Relaxed structures from a DFT study of S on C's site at the C core of the basal 90° Shockley partial in SiC (P63mc)

They can include metastable forms and reference structures, such as a clean host or a free molecule. Learned potentials proposed many of the starting structures, and made any amorphous part.

The defect in the dipole's cell (C447SSi448, charge +2), relaxed in r2SCAN:
896
Lattice="19.5527 -20.1928 -1.5565 17.7566 20.1928 1.5522 0 0 12.3107" pbc="T T T"
C 8.896 -5.51 -0.065
C 17.576 -17.964 -0.016
Si 19.359 -17.336 -0.012
C 19.452 -15.447 -0.012
Si 15.935 -14.794 -0.012
Si 21.235 -14.815 -0.013
C 15.97 -12.904 -0.012
C 21.282 -12.918 -0.014
Si 14.205 -12.276 -0.012
Si 19.509 -12.283 -0.013
Si 24.851 -12.301 -0.02
C 14.206 -10.402 -0.012
C 19.521 -10.394 -0.012
C 24.865 -10.395 -0.014
Si 12.432 -9.795 -0.014
Si 17.743 -9.764 -0.011
Si 23.083 -9.75 -0.012
Si 28.433 -9.757 -0.016
C 12.415 -7.92 -0.019
C 17.722 -7.872 -0.01
C 23.077 -7.843 -0.009
C 28.442 -7.831 -0.009
Si 8.889 -7.366 -0.037
Si 14.177 -7.287 -0.012
Si 19.492 -7.239 -0.009
Si 24.858 -7.195 -0.008
Si 30.234 -7.204 -0.017
C 14.136 -5.408 -0.008
C 19.439 -5.35 -0.007
C 24.83 -5.284 -0.003
C 30.26 -5.288 -0.021
Si 5.394 -4.854 -0.043
Si 10.657 -4.897 -0.018
Si 15.883 -4.751 -0.006
Si 21.204 -4.704 -0.008
Si 32.079 -4.689 -0.012
Si 26.619 -4.616 0.031
C 10.661 -3.061 -0.004
C 5.474 -2.947 -0.047
C 15.782 -2.859 0.001
C 21.089 -2.81 -0.01
C 32.163 -2.783 -0.018
Si 3.768 -2.254 -0.003
Si 14.004 -2.258 0.003
Si 19.271 -2.197 -0.004
Si 24.643 -2.114 0.012
Si 30.372 -2.107 -0.029
C 13.803 -0.369 0.025
C 4.01 -0.343 0.049
C 19.059 -0.312 -0.001
C 36.007 -0.303 -0.008
C 26.564 -2.683 0.091
Si 12.025 0.227 0.062
Si 27.168 0.538 0.371
Si 9.505 0.224 1.196
C 8.099 -3.046 1.38
Si 25.078 0.535 1.404
C 8.958 2.082 1.419
C 20.226 -17.978 1.531
Si 22.022 -17.349 1.536
C 22.116 -15.461 1.527
C 16.804 -15.431 1.525
Si 18.578 -14.804 1.525
Si 23.91 -14.835 1.521
C 13.326 -12.883 1.528
C 18.622 -12.91 1.526
C 23.951 -12.933 1.52
Si 16.854 -12.28 1.526
Si 22.174 -12.287 1.524
C 11.55 -10.411 1.527
C 16.861 -10.397 1.527
C 22.191 -10.391 1.526
C 27.539 -10.407 1.522
Si 9.775 -9.814 1.524
Si 15.086 -9.778 1.527
Si 20.407 -9.758 1.528
Si 25.76 -9.749 1.525
C 9.767 -7.945 1.512
C 15.065 -7.894 1.527
C 20.392 -7.86 1.53
C 25.762 -7.83 1.529
Si 11.537 -7.335 1.526
Si 16.828 -7.257 1.53
Si 22.168 -7.222 1.53
Si 27.549 -7.185 1.534
C 11.518 -5.471 1.529
C 6.259 -5.448 1.514
C 16.776 -5.371 1.533
C 22.12 -5.329 1.532
C 27.557 -5.267 1.547
Si 8.054 -4.917 1.462
Si 13.255 -4.794 1.531
Si 18.532 -4.725 1.533
Si 23.893 -4.674 1.534
Si 29.384 -4.655 1.532
C 2.889 -2.865 1.538
C 13.182 -2.902 1.543
C 18.417 -2.832 1.535
C 23.777 -2.78 1.536
C 29.454 -2.758 1.532
Si 6.35 -2.626 1.507
Si 11.423 -2.322 1.526
Si 16.619 -2.218 1.543
Si 21.941 -2.174 1.534
Si 33.112 -2.173 1.526
C 1.34 -0.315 1.548
C 21.694 -0.292 1.531
C 33.358 -0.28 1.499
Si 19.897 0.329 1.541
Si 35.153 0.338 1.522
Si 29.923 0.395 1.523
C 3.341 2.2 1.547
C 19.725 2.221 1.543
Si 5.149 2.822 1.543
Si 10.764 2.765 1.521
Si 16.159 2.822 1.547
Si 21.47 2.865 1.54
Si 31.854 2.895 1.543
C 5.243 4.704 1.534
C 10.685 4.659 1.532
C 16.068 4.712 1.543
C 21.396 4.75 1.545
C 31.92 4.78 1.542
Si 7.054 5.316 1.509
Si 12.474 5.319 1.54
Si 17.84 5.355 1.543
Si 28.425 5.457 1.548
C 7.076 7.23 1.527
C 12.442 7.226 1.541
C 17.797 7.251 1.543
C 23.118 7.283 1.547
C 28.426 7.322 1.543
Si 10.655 7.857 1.538
Si 16.013 7.87 1.543
Si 21.341 7.885 1.544
Si 26.651 7.912 1.548
C 10.657 9.772 1.542
C 16.006 9.765 1.543
C 21.328 9.766 1.542
C 26.644 9.776 1.539
Si 14.228 10.402 1.543
Si 19.555 10.391 1.543
Si 24.868 10.377 1.54
C 14.251 12.309 1.546
C 19.568 12.285 1.543
C 24.867 12.251 1.534
Si 16.037 12.928 1.545
Si 21.341 12.885 1.539
C 16.094 14.824 1.548
C 21.381 14.775 1.539
Si 17.885 15.447 1.547
Si 16.249 17.994 1.55
Si 27.66 -2.092 1.607
C 11.208 -0.427 1.591
C 16.397 -0.332 1.56
Si 3.124 0.321 1.567
Si 14.583 0.284 1.585
C 14.384 2.176 1.552
C 30.081 2.288 1.558
C 24.91 2.387 1.552
Si 26.661 2.991 1.602
C 26.664 4.847 1.573
Si 23.147 5.403 1.551
C 18.003 17.347 1.552
C 28.155 -0.239 1.737
S 6.853 -0.485 1.75
C 8.503 -0.552 2.585
Si 8.86 -2.425 2.94
Si 8.889 -7.355 3.05
C 8.889 -5.487 3.029
Si 24.683 -2.118 3.045
C 24.41 -0.236 3.001
C 30.818 -0.249 3.014
Si 22.555 0.361 3.05
Si 7.95 2.738 2.985
C 7.952 4.644 3.029
C 17.57 -17.963 3.063
Si 19.355 -17.335 3.067
C 19.449 -15.445 3.065
Si 15.946 -14.78 3.065
Si 21.232 -14.813 3.065
C 15.977 -12.896 3.066
C 21.28 -12.916 3.063
Si 14.208 -12.278 3.068
Si 19.507 -12.283 3.065
Si 24.853 -12.302 3.058
C 14.208 -10.405 3.067
C 19.52 -10.393 3.067
C 24.867 -10.395 3.063
Si 12.434 -9.8 3.065
Si 17.741 -9.765 3.067
Si 23.083 -9.75 3.065
Si 28.433 -9.756 3.064
C 12.421 -7.929 3.061
C 17.721 -7.873 3.069
C 23.077 -7.843 3.068
C 28.442 -7.83 3.074
Si 14.179 -7.288 3.065
Si 19.491 -7.24 3.069
Si 24.859 -7.196 3.068
Si 30.234 -7.204 3.075
C 14.138 -5.409 3.067
C 19.437 -5.351 3.072
C 24.833 -5.288 3.069
C 30.262 -5.288 3.083
Si 5.398 -4.854 3.081
Si 10.641 -4.855 3.055
Si 15.882 -4.748 3.072
Si 21.202 -4.706 3.071
Si 32.085 -4.697 3.073
Si 26.622 -4.619 3.075
C 5.488 -2.954 3.085
C 10.608 -2.959 3.061
C 15.777 -2.854 3.08
C 21.082 -2.815 3.071
C 32.182 -2.802 3.077
C 26.572 -2.687 3.078
Si 3.771 -2.256 3.082
Si 13.993 -2.251 3.09
Si 19.268 -2.199 3.075
Si 30.41 -2.111 3.069
C 13.711 -0.368 3.146
C 3.957 -0.346 3.112
C 19.049 -0.315 3.074
C 35.997 -0.301 3.072
Si 0.488 0.326 3.091
Si 17.254 0.311 3.088
Si 32.559 0.362 3.051
C 11.663 2.118 3.091
C 6.049 2.167 3.077
C 17.071 2.204 3.083
C 22.354 2.248 3.082
C 32.708 2.256 3.075
C 27.525 2.377 3.148
Si 13.463 2.785 3.092
Si 18.828 2.844 3.08
Si 24.07 2.93 3.101
Si 34.478 2.873 3.074
Si 29.274 2.999 3.092
C 13.377 4.681 3.082
C 18.741 4.731 3.081
C 24.03 4.802 3.101
C 29.299 4.851 3.082
Si 9.763 5.286 3.068
Si 15.161 5.337 3.083
Si 20.501 5.373 3.083
Si 25.782 5.444 3.107
Si 31.068 5.436 3.081
C 9.757 7.209 3.076
C 15.121 7.239 3.082
C 20.462 7.263 3.082
C 25.769 7.312 3.091
Si 7.978 7.87 3.07
Si 13.334 7.862 3.082
Si 18.682 7.876 3.082
Si 23.993 7.9 3.086
Si 29.31 7.916 3.082
C 13.331 9.767 3.083
C 18.671 9.765 3.082
C 23.983 9.771 3.08
Si 11.553 10.421 3.081
Si 16.897 10.398 3.082
Si 22.21 10.385 3.081
C 11.568 12.343 3.085
C 16.917 12.298 3.084
C 22.217 12.271 3.079
Si 18.695 12.913 3.083
Si 23.991 12.855 3.073
Si 13.365 12.951 3.083
C 18.752 14.809 3.085
C 13.411 14.851 3.084
Si 20.531 15.419 3.083
Si 15.218 15.466 3.086
C 15.327 17.366 3.087
Si 18.9 17.979 3.092
Si 11.848 0.22 3.196
Si 5.648 0.365 3.338
Si 27.873 0.565 3.442
Si 8.382 0.24 4.369
C 8.064 -3.011 4.51
Si 29.967 0.54 4.471
C 8.797 2.088 4.514
C 20.223 -17.976 4.604
Si 22.021 -17.346 4.611
C 22.114 -15.457 4.601
C 16.802 -15.433 4.604
Si 18.577 -14.804 4.605
Si 23.909 -14.829 4.6
C 13.323 -12.89 4.607
C 18.622 -12.911 4.604
C 23.95 -12.928 4.597
Si 16.854 -12.279 4.606
Si 22.173 -12.285 4.601
C 11.551 -10.412 4.604
C 16.86 -10.397 4.607
C 22.19 -10.389 4.604
C 27.538 -10.407 4.6
Si 9.776 -9.815 4.6
Si 15.085 -9.776 4.606
Si 20.408 -9.756 4.605
Si 25.76 -9.747 4.603
C 9.769 -7.949 4.588
C 15.065 -7.892 4.606
C 20.394 -7.858 4.607
C 25.761 -7.827 4.608
Si 11.536 -7.333 4.593
Si 16.827 -7.256 4.608
Si 22.171 -7.219 4.607
Si 27.544 -7.175 4.613
C 6.261 -5.468 4.602
C 11.516 -5.466 4.589
C 16.775 -5.371 4.611
C 22.127 -5.323 4.609
C 27.535 -5.243 4.625
Si 8.027 -4.884 4.566
Si 13.259 -4.804 4.608
Si 18.531 -4.726 4.611
Si 23.905 -4.666 4.607
Si 29.338 -4.603 4.609
C 2.889 -2.864 4.619
C 13.193 -2.921 4.618
C 18.415 -2.833 4.614
C 23.811 -2.765 4.599
C 29.337 -2.63 4.604
Si 11.434 -2.372 4.638
Si 6.384 -2.309 4.618
Si 16.62 -2.218 4.62
Si 21.953 -2.171 4.603
Si 33.123 -2.174 4.607
C 1.348 -0.317 4.639
C 16.411 -0.331 4.627
C 21.695 -0.292 4.58
C 33.358 -0.282 4.605
Si 14.608 0.287 4.646
Si 19.895 0.328 4.603
Si 35.15 0.339 4.615
Si 25.118 0.387 4.6
C 3.359 2.195 4.634
C 14.4 2.179 4.626
C 19.72 2.221 4.617
C 24.957 2.286 4.633
C 30.139 2.391 4.621
Si 10.7 2.695 4.607
Si 16.167 2.826 4.623
Si 21.463 2.865 4.618
Si 31.887 2.937 4.616
C 10.655 4.621 4.613
C 5.25 4.708 4.619
C 16.072 4.714 4.621
C 21.393 4.752 4.621
C 26.662 4.834 4.649
C 31.939 4.809 4.618
Si 7.063 5.308 4.593
Si 12.458 5.3 4.618
Si 17.842 5.357 4.621
Si 23.14 5.415 4.627
Si 28.425 5.446 4.631
C 7.079 7.226 4.605
C 12.435 7.216 4.619
C 17.799 7.252 4.621
C 23.114 7.291 4.624
C 28.426 7.316 4.623
Si 10.654 7.859 4.616
Si 16.014 7.87 4.62
Si 21.339 7.888 4.622
Si 26.651 7.911 4.627
C 10.657 9.773 4.619
C 16.006 9.766 4.621
C 21.326 9.768 4.62
C 26.644 9.774 4.617
Si 14.229 10.405 4.621
Si 19.554 10.392 4.621
Si 24.869 10.378 4.617
C 14.25 12.312 4.622
C 19.568 12.285 4.621
C 24.869 12.255 4.612
Si 16.037 12.929 4.623
Si 21.341 12.886 4.62
C 16.094 14.825 4.624
C 21.382 14.775 4.621
Si 17.885 15.449 4.625
C 18.003 17.35 4.629
Si 16.246 17.994 4.628
Si 27.379 -2.063 4.673
C 6.611 -0.392 4.699
Si 3.143 0.307 4.684
Si 5.181 2.828 4.652
Si 26.667 2.973 4.675
C 11.032 -0.542 4.846
C 26.893 -0.232 4.799
C 9.496 -0.563 5.554
Si 8.988 -2.395 5.991
C 17.573 -17.964 6.139
Si 19.357 -17.335 6.142
C 19.45 -15.446 6.142
Si 15.935 -14.794 6.143
Si 21.233 -14.813 6.141
C 15.97 -12.904 6.143
C 21.281 -12.915 6.141
Si 14.205 -12.276 6.144
Si 19.508 -12.282 6.142
Si 24.851 -12.297 6.135
C 14.206 -10.402 6.143
C 19.52 -10.393 6.144
C 24.865 -10.393 6.141
Si 12.432 -9.795 6.143
Si 17.742 -9.763 6.145
Si 28.433 -9.757 6.14
Si 23.083 -9.749 6.143
C 12.415 -7.92 6.14
C 17.722 -7.872 6.146
C 23.077 -7.842 6.146
C 28.442 -7.83 6.146
Si 8.887 -7.363 6.124
Si 14.176 -7.286 6.145
Si 19.492 -7.238 6.147
Si 24.858 -7.194 6.147
Si 30.234 -7.204 6.138
C 8.894 -5.508 6.098
C 19.439 -5.349 6.149
C 30.26 -5.288 6.134
Si 10.654 -4.897 6.141
Si 5.406 -4.821 6.137
Si 21.204 -4.704 6.147
Si 32.079 -4.689 6.143
C 5.491 -2.925 6.133
C 21.088 -2.81 6.145
C 32.162 -2.783 6.137
Si 30.372 -2.107 6.126
C 24.234 -0.26 6.104
C 36.005 -0.303 6.147
C 30.64 -0.216 6.078
Si 22.491 0.351 6.13
Si 32.49 0.372 6.123
C 11.691 2.119 6.147
Si 7.954 2.739 6.104
C 7.956 4.65 6.128
Si 9.763 5.29 6.147
Si 7.979 7.871 6.148
C 14.135 -5.408 6.15
C 24.83 -5.284 6.152
Si 15.882 -4.75 6.151
Si 26.619 -4.616 6.186
C 10.661 -3.063 6.153
C 15.78 -2.858 6.159
C 26.564 -2.683 6.247
Si 14.001 -2.256 6.164
Si 3.785 -2.24 6.164
Si 19.271 -2.197 6.151
Si 24.643 -2.114 6.168
C 13.791 -0.368 6.186
C 4.055 -0.343 6.221
C 19.059 -0.312 6.154
Si 12.004 0.228 6.234
Si 0.482 0.327 6.166
Si 17.248 0.311 6.168
C 6.095 2.149 6.184
C 17.069 2.204 6.164
C 22.345 2.247 6.152
C 32.695 2.257 6.154
C 27.513 2.354 6.227
Si 13.473 2.797 6.156
Si 18.828 2.841 6.16
Si 24.065 2.934 6.155
Si 29.266 2.947 6.175
Si 34.473 2.87 6.156
C 13.382 4.688 6.157
C 18.741 4.729 6.16
C 24.027 4.804 6.159
C 29.292 4.82 6.168
Si 15.163 5.34 6.158
Si 20.501 5.372 6.161
Si 25.782 5.441 6.181
Si 31.061 5.424 6.159
C 9.758 7.212 6.153
C 15.123 7.24 6.158
C 20.462 7.262 6.161
C 25.769 7.31 6.167
Si 13.335 7.862 6.157
Si 18.683 7.876 6.16
Si 23.993 7.9 6.163
Si 29.311 7.917 6.16
C 13.333 9.765 6.158
C 18.671 9.765 6.16
C 23.983 9.77 6.157
Si 11.555 10.416 6.159
Si 16.897 10.398 6.16
Si 22.21 10.385 6.159
C 11.574 12.332 6.163
C 16.917 12.298 6.161
C 22.217 12.269 6.157
Si 13.367 12.949 6.163
Si 18.696 12.915 6.161
Si 23.992 12.852 6.156
C 13.417 14.848 6.166
C 18.751 14.809 6.162
Si 20.531 15.424 6.165
Si 15.221 15.465 6.165
C 15.333 17.364 6.167
Si 18.903 17.977 6.173
Si 5.931 0.255 6.299
Si 27.169 0.538 6.526
Si 9.425 0.208 7.38
C 8.073 -3.032 7.525
Si 8.033 -4.886 7.617
Si 25.078 0.535 7.56
C 8.968 2.096 7.574
C 20.222 -17.977 7.683
Si 22.019 -17.348 7.678
C 22.114 -15.458 7.68
C 16.804 -15.431 7.681
Si 18.578 -14.803 7.68
Si 23.908 -14.83 7.669
C 13.326 -12.883 7.683
C 18.622 -12.91 7.681
C 23.95 -12.929 7.674
Si 16.854 -12.279 7.681
Si 22.174 -12.285 7.679
C 11.55 -10.412 7.683
C 16.861 -10.397 7.682
C 22.19 -10.39 7.682
C 27.539 -10.407 7.678
Si 9.775 -9.813 7.68
Si 15.086 -9.778 7.683
Si 20.407 -9.757 7.683
Si 25.76 -9.748 7.68
C 9.768 -7.945 7.669
C 15.066 -7.894 7.683
C 20.392 -7.86 7.685
C 25.762 -7.83 7.685
Si 11.535 -7.332 7.684
Si 16.828 -7.257 7.685
Si 22.168 -7.222 7.685
Si 27.549 -7.185 7.69
C 6.258 -5.458 7.67
C 11.514 -5.468 7.688
C 16.776 -5.371 7.689
C 22.12 -5.329 7.687
C 27.557 -5.267 7.702
Si 13.25 -4.791 7.688
Si 18.531 -4.725 7.688
Si 23.894 -4.674 7.689
Si 29.384 -4.655 7.687
C 2.885 -2.871 7.691
C 13.174 -2.898 7.701
C 18.417 -2.832 7.691
C 23.777 -2.78 7.691
C 29.454 -2.758 7.688
Si 6.376 -2.364 7.678
Si 11.409 -2.315 7.689
Si 16.618 -2.217 7.699
Si 21.941 -2.173 7.689
Si 33.112 -2.173 7.681
C 1.338 -0.315 7.7
C 16.396 -0.331 7.716
C 21.694 -0.292 7.686
C 33.356 -0.281 7.654
Si 3.135 0.31 7.712
Si 14.58 0.285 7.741
Si 19.898 0.329 7.696
Si 35.15 0.338 7.676
Si 29.923 0.395 7.679
C 3.345 2.199 7.701
C 14.384 2.178 7.708
C 19.725 2.221 7.698
C 30.081 2.288 7.713
C 24.91 2.387 7.707
Si 5.168 2.815 7.694
Si 10.759 2.763 7.675
Si 16.159 2.823 7.702
Si 21.47 2.865 7.696
Si 31.854 2.894 7.698
C 5.243 4.707 7.689
C 10.688 4.661 7.688
C 16.068 4.713 7.699
C 21.396 4.75 7.701
C 26.664 4.847 7.729
C 31.92 4.78 7.697
Si 7.053 5.32 7.665
Si 12.473 5.319 7.696
Si 17.84 5.355 7.698
Si 23.147 5.403 7.706
Si 28.425 5.457 7.703
C 7.076 7.235 7.683
C 12.443 7.227 7.696
C 17.797 7.251 7.698
C 23.118 7.283 7.702
C 28.426 7.322 7.698
Si 10.656 7.859 7.694
Si 16.013 7.87 7.698
Si 21.341 7.885 7.7
Si 26.651 7.912 7.704
C 10.657 9.773 7.697
C 16.006 9.765 7.699
C 21.328 9.765 7.697
C 26.644 9.775 7.695
Si 14.228 10.402 7.699
Si 19.556 10.393 7.698
Si 24.869 10.376 7.696
C 24.868 12.248 7.691
C 14.25 12.309 7.701
C 19.571 12.287 7.699
Si 16.037 12.928 7.701
Si 21.345 12.892 7.697
C 16.094 14.824 7.703
C 21.389 14.781 7.697
Si 17.885 15.447 7.703
C 18.002 17.346 7.707
Si 16.249 17.994 7.705
Si 27.66 -2.092 7.762
C 11.166 -0.423 7.758
Si 26.661 2.991 7.757
C 6.756 -0.524 7.905
C 28.155 -0.239 7.892
C 8.283 -0.529 8.635
Si 8.817 -2.363 9.063
Si 7.942 2.732 9.125
C 17.57 -17.964 9.219
Si 19.355 -17.335 9.22
C 19.449 -15.446 9.22
Si 15.946 -14.78 9.221
Si 21.232 -14.813 9.218
C 15.977 -12.897 9.222
C 21.28 -12.916 9.218
Si 14.208 -12.278 9.223
Si 19.507 -12.283 9.221
Si 24.853 -12.302 9.212
C 14.208 -10.405 9.222
C 19.52 -10.394 9.222
C 24.867 -10.396 9.219
Si 12.434 -9.799 9.22
Si 17.742 -9.765 9.222
Si 23.083 -9.751 9.221
Si 28.433 -9.756 9.22
C 12.421 -7.929 9.216
C 17.722 -7.874 9.224
C 23.077 -7.843 9.223
C 28.442 -7.83 9.229
Si 8.886 -7.348 9.202
Si 14.178 -7.287 9.22
Si 19.491 -7.24 9.224
Si 24.859 -7.196 9.224
Si 30.234 -7.204 9.231
C 8.881 -5.481 9.178
C 14.138 -5.408 9.222
C 19.437 -5.351 9.227
C 24.833 -5.288 9.225
C 30.262 -5.289 9.239
Si 5.405 -4.828 9.213
Si 10.625 -4.839 9.207
Si 15.881 -4.748 9.227
Si 21.202 -4.706 9.226
Si 32.085 -4.697 9.229
Si 26.622 -4.619 9.231
C 5.491 -2.942 9.22
C 10.578 -2.94 9.217
C 15.776 -2.854 9.235
C 21.083 -2.815 9.226
C 32.182 -2.802 9.233
C 26.572 -2.687 9.234
Si 3.776 -2.252 9.225
Si 13.99 -2.25 9.244
Si 19.269 -2.198 9.23
Si 24.683 -2.118 9.2
Si 30.41 -2.111 9.225
C 19.05 -0.315 9.229
C 35.993 -0.302 9.226
C 24.41 -0.236 9.157
C 30.818 -0.249 9.169
Si 0.483 0.326 9.236
Si 17.255 0.312 9.242
Si 22.555 0.361 9.205
Si 32.558 0.362 9.206
C 6.059 2.14 9.213
C 11.665 2.119 9.245
C 17.072 2.205 9.239
C 22.354 2.247 9.237
C 32.708 2.255 9.231
Si 13.461 2.785 9.247
Si 18.828 2.844 9.235
Si 34.478 2.873 9.23
Si 29.275 2.998 9.248
C 7.951 4.645 9.182
C 13.377 4.681 9.237
C 18.741 4.731 9.237
C 29.299 4.851 9.238
Si 9.761 5.286 9.221
Si 15.16 5.337 9.238
Si 20.501 5.373 9.238
Si 31.068 5.436 9.236
C 9.757 7.209 9.231
C 15.121 7.239 9.237
C 20.462 7.263 9.238
C 25.769 7.311 9.246
Si 7.979 7.87 9.225
Si 13.334 7.862 9.237
Si 18.683 7.877 9.237
Si 23.993 7.9 9.241
Si 29.31 7.916 9.238
C 13.331 9.767 9.238
C 18.671 9.765 9.237
C 23.983 9.769 9.235
Si 11.553 10.421 9.237
Si 16.897 10.398 9.237
Si 22.211 10.386 9.236
C 11.568 12.343 9.24
C 16.917 12.297 9.239
C 22.217 12.27 9.234
Si 18.696 12.914 9.238
Si 23.99 12.86 9.228
Si 13.365 12.951 9.239
C 18.751 14.808 9.24
C 13.41 14.851 9.24
Si 20.532 15.422 9.237
Si 15.217 15.466 9.241
C 15.326 17.366 9.241
Si 18.903 17.978 9.245
C 13.707 -0.366 9.3
C 3.964 -0.348 9.251
Si 11.838 0.222 9.346
Si 5.752 0.254 9.255
C 27.525 2.377 9.303
Si 24.07 2.929 9.257
C 24.03 4.802 9.256
Si 25.782 5.443 9.262
Si 27.873 0.565 9.598
Si 8.35 0.224 10.447
Si 29.967 0.54 10.627
Si 23.909 -14.833 10.75
C 9.769 -7.948 10.739
Si 11.534 -7.33 10.745
C 6.259 -5.469 10.744
C 11.513 -5.461 10.739
Si 8.024 -4.877 10.711
C 8.056 -3.004 10.658
Si 6.373 -2.313 10.743
C 21.695 -0.292 10.736
C 8.79 2.082 10.658
Si 5.171 2.829 10.744
Si 7.062 5.306 10.741
C 20.224 -17.976 10.758
Si 22.018 -17.346 10.758
C 22.114 -15.459 10.756
C 16.802 -15.434 10.76
Si 18.578 -14.805 10.76
C 13.322 -12.89 10.762
C 18.622 -12.911 10.76
C 23.951 -12.932 10.752
Si 16.855 -12.279 10.761
Si 22.174 -12.287 10.757
C 11.551 -10.412 10.759
C 16.86 -10.397 10.762
C 22.191 -10.391 10.759
C 27.538 -10.409 10.755
Si 9.776 -9.815 10.754
Si 15.086 -9.776 10.761
Si 20.408 -9.757 10.761
Si 25.76 -9.748 10.758
C 15.065 -7.892 10.76
C 20.394 -7.858 10.763
C 25.761 -7.828 10.763
Si 16.828 -7.257 10.762
Si 22.171 -7.219 10.763
Si 27.544 -7.176 10.768
C 16.776 -5.371 10.765
C 22.127 -5.324 10.764
C 27.535 -5.243 10.781
Si 13.257 -4.803 10.76
Si 18.531 -4.726 10.766
Si 23.905 -4.666 10.762
Si 29.338 -4.603 10.764
C 2.885 -2.866 10.768
C 13.188 -2.92 10.771
C 18.416 -2.833 10.769
C 23.811 -2.765 10.755
C 29.337 -2.63 10.76
Si 11.427 -2.369 10.783
Si 16.621 -2.218 10.773
Si 21.953 -2.171 10.759
Si 33.123 -2.174 10.763
Si 27.379 -2.063 10.829
C 6.581 -0.406 10.799
C 1.341 -0.317 10.787
C 16.414 -0.331 10.779
C 33.358 -0.282 10.761
Si 3.127 0.313 10.775
Si 14.612 0.287 10.795
Si 19.896 0.328 10.758
Si 35.151 0.339 10.77
Si 25.118 0.388 10.755
C 3.352 2.197 10.777
C 14.4 2.18 10.781
C 19.72 2.221 10.773
C 24.957 2.286 10.788
C 30.139 2.391 10.776
Si 10.694 2.691 10.755
Si 16.167 2.826 10.778
Si 21.463 2.865 10.773
Si 31.888 2.937 10.772
Si 26.667 2.972 10.831
C 10.653 4.619 10.767
C 5.247 4.708 10.763
C 16.072 4.714 10.776
C 21.393 4.752 10.777
C 26.662 4.834 10.804
C 31.939 4.809 10.773
Si 12.456 5.299 10.772
Si 17.842 5.357 10.776
Si 23.14 5.415 10.783
Si 28.425 5.446 10.786
C 7.079 7.225 10.76
C 12.435 7.216 10.774
C 17.799 7.252 10.776
C 23.114 7.291 10.78
C 28.426 7.315 10.779
Si 10.653 7.858 10.77
Si 16.014 7.87 10.775
Si 21.339 7.888 10.777
Si 26.651 7.91 10.782
C 10.657 9.773 10.774
C 16.006 9.765 10.776
C 21.326 9.767 10.775
C 26.644 9.773 10.772
Si 14.229 10.405 10.776
Si 19.555 10.393 10.776
Si 24.87 10.378 10.772
C 14.25 12.311 10.778
C 19.57 12.286 10.776
C 24.869 12.252 10.765
Si 16.037 12.929 10.777
Si 21.343 12.891 10.773
C 16.093 14.825 10.779
C 21.386 14.778 10.774
Si 17.884 15.448 10.778
C 18 17.349 10.783
Si 16.245 17.994 10.781
C 11.031 -0.539 10.997
C 26.893 -0.232 10.954
C 9.484 -0.553 11.684
Si 8.992 -2.395 12.122
C 30.641 -0.216 12.234
Si 5.727 0.375 12.154
Si 7.958 2.73 12.238
C 24.234 -0.26 12.259
Si 0.484 0.328 12.319
Si 17.249 0.311 12.323
Si 22.491 0.351 12.285
Si 32.491 0.372 12.279
C 11.688 2.117 12.301
C 6.065 2.175 12.316
C 17.069 2.204 12.319
C 22.345 2.247 12.308
C 32.696 2.257 12.309
Si 13.474 2.797 12.311
Si 18.828 2.841 12.315
Si 24.065 2.934 12.31
Si 29.266 2.947 12.331
Si 34.474 2.87 12.311
C 7.952 4.641 12.282
C 13.381 4.687 12.312
C 18.741 4.729 12.315
C 24.027 4.804 12.314
C 29.292 4.82 12.324
Si 9.761 5.287 12.3
Si 15.163 5.34 12.313
Si 20.501 5.372 12.316
Si 25.782 5.441 12.336
Si 31.061 5.425 12.314
C 9.757 7.209 12.308
C 15.123 7.24 12.314
C 20.462 7.262 12.316
C 25.769 7.31 12.323
Si 7.978 7.869 12.302
Si 13.335 7.861 12.311
Si 18.683 7.876 12.315
Si 23.993 7.9 12.318
Si 29.31 7.917 12.315
C 13.333 9.765 12.313
C 18.671 9.765 12.315
C 23.983 9.77 12.312
Si 11.555 10.416 12.314
Si 16.897 10.397 12.315
Si 22.21 10.384 12.313
C 11.574 12.332 12.318
C 16.916 12.298 12.316
C 22.216 12.268 12.312
Si 13.367 12.948 12.319
Si 18.695 12.914 12.315
Si 23.992 12.851 12.303
C 13.417 14.848 12.322
C 18.749 14.809 12.317
Si 20.529 15.421 12.311
Si 15.221 15.465 12.319
C 15.334 17.364 12.322
Si 18.899 17.976 12.323
C 27.513 2.354 12.382
